Relaxed structures from a DFT study of these cases:
- the F-O pair (F on Cu's site and interstitial O) in Cu (Fm-3m); 108-site supercell
- F on Cu's site in Cu (Fm-3m); 108-site supercell
- interstitial O in Cu (Fm-3m); 108-site supercell

They can include metastable forms, forms that only their symmetry keeps from distorting, and reference structures, such as a clean host or a free molecule. Many lattices were held, and may come from another functional. Learned potentials proposed many of the starting structures, and made any amorphous part.

A supercell with F in place of Cu and interstitial O (107 Cu, 1 F and 1 O atoms), relaxed in r2SCAN:
109
Lattice="0 0 10.7158 10.7158 0 0 0 10.7158 0" pbc="T T T"
Cu 0.103 0 0
Cu 3.515 0 0
F 6.34 0 0
O 8.817 0 0
Cu 1.79 1.81 0
Cu 5.318 1.882 0
Cu 8.927 1.934 0
Cu 0.025 3.599 0
Cu 3.559 3.587 0
Cu 7.131 3.604 0
Cu 1.797 5.358 0
Cu 5.342 5.358 0
Cu 8.94 5.358 0
Cu 0.025 7.117 0
Cu 3.559 7.129 0
Cu 7.131 7.111 0
Cu 5.318 8.834 0
Cu 8.927 8.782 0
Cu 1.79 8.906 0
Cu 1.79 0 1.81
Cu 0.019 1.808 1.808
Cu 3.568 1.793 1.793
Cu 7.138 1.849 1.849
Cu 1.792 3.581 1.798
Cu 5.349 3.589 1.804
Cu 8.939 3.6 1.808
Cu 0.015 5.358 1.799
Cu 3.566 5.358 1.794
Cu 7.138 5.358 1.803
Cu 1.792 7.135 1.798
Cu 5.349 7.126 1.804
Cu 8.939 7.116 1.808
Cu 0.019 8.908 1.808
Cu 3.568 8.923 1.793
Cu 7.138 8.866 1.849
Cu 5.318 0 1.882
Cu 8.927 0 1.934
Cu 0.025 0 3.599
Cu 3.559 0 3.587
Cu 7.131 0 3.604
Cu 1.792 1.798 3.581
Cu 5.349 1.804 3.589
Cu 8.939 1.808 3.6
Cu 0.008 3.583 3.583
Cu 3.566 3.58 3.58
Cu 7.142 3.598 3.598
Cu 1.791 5.358 3.582
Cu 5.346 5.358 3.582
Cu 8.938 5.358 3.583
Cu 0.008 7.133 3.583
Cu 3.566 7.136 3.58
Cu 7.142 7.118 3.598
Cu 1.792 8.918 3.581
Cu 5.349 8.912 3.589
Cu 8.939 8.908 3.6
Cu 1.797 0 5.358
Cu 5.342 0 5.358
Cu 8.94 0 5.358
Cu 0.015 1.799 5.358
Cu 3.566 1.794 5.358
Cu 7.138 1.803 5.358
Cu 1.791 3.582 5.358
Cu 5.346 3.582 5.358
Cu 8.938 3.583 5.358
Cu 0.011 5.358 5.358
Cu 3.564 5.358 5.358
Cu 7.141 5.358 5.358
Cu 1.791 7.134 5.358
Cu 5.346 7.134 5.358
Cu 8.938 7.133 5.358
Cu 0.015 8.917 5.358
Cu 3.566 8.922 5.358
Cu 7.138 8.913 5.358
Cu 0.025 0 7.117
Cu 3.559 0 7.129
Cu 7.131 0 7.111
Cu 1.792 1.798 7.135
Cu 5.349 1.804 7.126
Cu 8.939 1.808 7.116
Cu 0.008 3.583 7.133
Cu 3.566 3.58 7.136
Cu 7.142 3.598 7.118
Cu 1.791 5.358 7.134
Cu 5.346 5.358 7.134
Cu 8.938 5.358 7.133
Cu 0.008 7.133 7.133
Cu 3.566 7.136 7.136
Cu 7.142 7.118 7.118
Cu 1.792 8.918 7.135
Cu 5.349 8.912 7.126
Cu 8.939 8.908 7.116
Cu 5.318 0 8.834
Cu 8.927 0 8.782
Cu 1.79 0 8.906
Cu 0.019 1.808 8.908
Cu 3.568 1.793 8.923
Cu 7.138 1.849 8.866
Cu 1.792 3.581 8.918
Cu 5.349 3.589 8.912
Cu 8.939 3.6 8.908
Cu 0.015 5.358 8.917
Cu 3.566 5.358 8.922
Cu 7.138 5.358 8.913
Cu 1.792 7.135 8.918
Cu 5.349 7.126 8.912
Cu 8.939 7.116 8.908
Cu 0.019 8.908 8.908
Cu 3.568 8.923 8.923
Cu 7.138 8.866 8.866

A supercell with F in place of Cu and interstitial O (107 Cu, 1 F and 1 O atoms), relaxed in r2SCAN:
109
Lattice="0 0 10.7158 10.7158 0 0 0 10.7158 0" pbc="T T T"
Cu 3.516 0.025 0.027
Cu 10.706 0.007 0.006
F 6.654 0.094 0.025
Cu 1.767 1.802 0.008
Cu 5.316 1.858 0.014
Cu 0.004 3.577 0.003
Cu 3.552 3.583 0.015
Cu 7.155 3.573 0.003
Cu 1.779 5.344 0.015
Cu 5.356 5.344 0.028
Cu 8.946 5.344 0.008
Cu 0.017 7.118 0.015
Cu 3.536 7.107 0.034
Cu 7.178 7.115 0.028
Cu 1.765 8.923 0.029
Cu 8.974 8.912 0.029
Cu 5.313 8.844 0.239
Cu 1.766 0.008 1.803
Cu 3.558 1.794 1.798
Cu 7.155 1.806 1.807
Cu 10.7 1.783 1.781
Cu 1.769 3.567 1.795
Cu 5.357 3.574 1.801
Cu 8.929 3.56 1.779
Cu 3.556 5.342 1.81
Cu 7.156 5.342 1.8
Cu 10.711 5.343 1.795
Cu 1.769 7.13 1.809
Cu 8.946 7.129 1.797
Cu -0.001 8.927 1.801
Cu 3.525 8.923 1.84
Cu 7.182 8.886 1.848
Cu 8.936 10.71 1.787
Cu 5.324 0.01 1.857
Cu 5.355 7.092 1.851
Cu 0.003 0.004 3.575
Cu 3.553 0.013 3.585
Cu 7.157 0.003 3.571
Cu 1.769 1.794 3.566
Cu 5.358 1.799 3.574
Cu 8.931 1.78 3.558
Cu 3.559 3.573 3.573
Cu 7.151 3.575 3.575
Cu 10.709 3.565 3.563
Cu 1.774 5.346 3.575
Cu 5.357 5.342 3.585
Cu 8.941 5.343 3.568
Cu 0.002 7.133 3.576
Cu 3.554 7.128 3.592
Cu 7.162 7.115 3.595
Cu 1.77 8.928 3.585
Cu 5.36 8.921 3.583
Cu 8.947 8.927 3.577
Cu 1.78 0.015 5.344
Cu 5.358 0.026 5.346
Cu 8.947 0.009 5.343
Cu 3.557 1.808 5.341
Cu 7.158 1.799 5.341
Cu 10.712 1.795 5.341
Cu 1.774 3.575 5.344
Cu 5.358 3.584 5.341
Cu 8.942 3.568 5.341
Cu 0.005 5.348 5.346
Cu 7.159 5.347 5.349
Cu 5.359 7.123 5.347
Cu 8.953 7.132 5.347
Cu 0.01 8.93 5.347
Cu 3.552 8.93 5.346
Cu 7.173 8.926 5.347
Cu 3.56 5.351 5.352
Cu 1.778 7.133 5.352
Cu 5.36 8.925 7.014
Cu 0.018 0.016 7.118
Cu 3.536 0.033 7.108
Cu 7.179 0.028 7.115
Cu 1.769 1.808 7.127
Cu 8.948 1.797 7.128
Cu 5.356 1.85 7.091
Cu 0.002 3.576 7.129
Cu 3.553 3.59 7.126
Cu 7.162 3.592 7.116
Cu 5.358 5.343 7.124
Cu 8.953 5.347 7.13
Cu 1.777 5.352 7.131
Cu 0.015 7.131 7.129
Cu 3.553 7.129 7.131
Cu 7.176 7.112 7.114
Cu 1.769 8.932 7.125
Cu 8.981 8.931 7.108
Cu 5.305 0.239 8.839
Cu 1.766 0.028 8.924
Cu 8.977 0.028 8.912
Cu 0.001 1.801 8.925
Cu 3.522 1.841 8.923
Cu 7.184 1.849 8.883
Cu 1.769 3.585 8.927
Cu 5.358 3.58 8.922
Cu 8.947 3.578 8.926
Cu 0.008 5.348 8.928
Cu 3.55 5.342 8.931
Cu 7.172 5.345 8.926
Cu 5.357 7.012 8.927
Cu 1.767 7.124 8.932
Cu 8.98 7.107 8.93
Cu 0.002 8.929 8.929
Cu 3.436 8.929 8.933
Cu 7.369 8.888 8.89
O 5.449 9.042 9.04
Cu 8.94 1.791 10.709

A supercell with F in place of Cu and interstitial O (107 Cu, 1 F and 1 O atoms), relaxed in r2SCAN:
109
Lattice="0 0 10.7158 10.7158 0 0 0 10.7158 0" pbc="T T T"
O 3.713 0 1.661
Cu 1.668 0 1.786
Cu 8.912 0 1.782
Cu 10.693 1.799 1.782
Cu 7.199 1.868 1.836
Cu 3.562 1.959 1.802
Cu 1.756 3.598 1.786
Cu 5.389 3.606 1.799
Cu 8.947 3.59 1.786
Cu 3.566 5.358 1.79
Cu 7.166 5.358 1.792
Cu 10.71 5.358 1.784
Cu 1.756 7.118 1.786
Cu 5.389 7.11 1.799
Cu 8.947 7.126 1.786
Cu 3.562 8.756 1.802
Cu 7.199 8.848 1.836
Cu 10.693 8.917 1.782
Cu 5.627 0 1.95
Cu 7.239 0 3.644
Cu 10.704 0 3.592
Cu 1.763 1.808 3.586
Cu 5.388 1.825 3.615
Cu 8.951 1.805 3.592
Cu 3.566 3.602 3.6
Cu 7.165 3.604 3.603
Cu 10.711 3.584 3.58
Cu 1.771 5.358 3.585
Cu 5.367 5.358 3.591
Cu 8.944 5.358 3.583
Cu 3.566 7.113 3.6
Cu 7.165 7.111 3.603
Cu 10.711 7.132 3.58
Cu 1.763 8.908 3.586
Cu 5.388 8.891 3.615
Cu 8.951 8.911 3.592
Cu 3.558 0 3.699
Cu 1.762 0 5.373
Cu 5.384 0 5.366
Cu 8.957 0 5.382
Cu 3.564 1.81 5.371
Cu 7.168 1.804 5.377
Cu 10.71 1.796 5.366
Cu 1.772 3.585 5.365
Cu 5.364 3.59 5.372
Cu 8.942 3.583 5.371
Cu 3.564 5.358 5.365
Cu 7.158 5.358 5.373
Cu 10.713 5.358 5.367
Cu 1.772 7.131 5.365
Cu 5.364 7.126 5.372
Cu 8.942 7.133 5.371
Cu 3.564 8.906 5.371
Cu 7.168 8.912 5.377
Cu 10.71 8.919 5.366
Cu 3.554 0 7.123
Cu 7.163 0 7.138
Cu 10.708 0 7.134
Cu 1.764 1.805 7.134
Cu 5.368 1.808 7.127
Cu 3.56 3.589 7.131
Cu 7.156 3.593 7.135
Cu 10.706 3.58 7.146
Cu 1.77 5.358 7.14
Cu 5.36 5.358 7.139
Cu 8.938 5.358 7.148
Cu 3.56 7.126 7.131
Cu 7.156 7.123 7.135
Cu 10.706 7.136 7.146
Cu 1.764 8.911 7.134
Cu 5.368 8.908 7.127
Cu 8.936 1.791 7.15
Cu 8.936 8.925 7.15
Cu 5.328 0 8.818
Cu 1.731 0 8.87
Cu 8.922 0 8.929
Cu 3.558 1.829 8.881
Cu 7.159 1.821 8.889
Cu 10.694 1.793 8.925
Cu 1.767 3.584 8.915
Cu 5.364 3.593 8.905
Cu 8.931 3.576 8.93
Cu 3.561 5.358 8.909
Cu 7.156 5.358 8.922
Cu 10.704 5.358 8.924
Cu 1.767 7.132 8.915
Cu 5.364 7.123 8.905
Cu 8.931 7.14 8.93
Cu 3.558 8.886 8.881
Cu 7.159 8.895 8.889
Cu 10.694 8.923 8.925
Cu 3.481 0 10.471
F 6.478 0 10.659
Cu 10.686 0 10.695
Cu 1.755 1.814 10.691
Cu 8.922 1.789 10.708
Cu 5.343 1.895 10.689
Cu 3.556 3.61 10.688
Cu 7.165 3.583 10.71
Cu 10.709 3.585 10.707
Cu 1.77 5.358 10.703
Cu 5.369 5.358 10.703
Cu 8.937 5.358 10.71
Cu 3.556 7.106 10.688
Cu 7.165 7.133 10.71
Cu 10.709 7.131 10.707
Cu 5.343 8.821 10.689
Cu 1.755 8.902 10.691
Cu 8.922 8.927 10.708
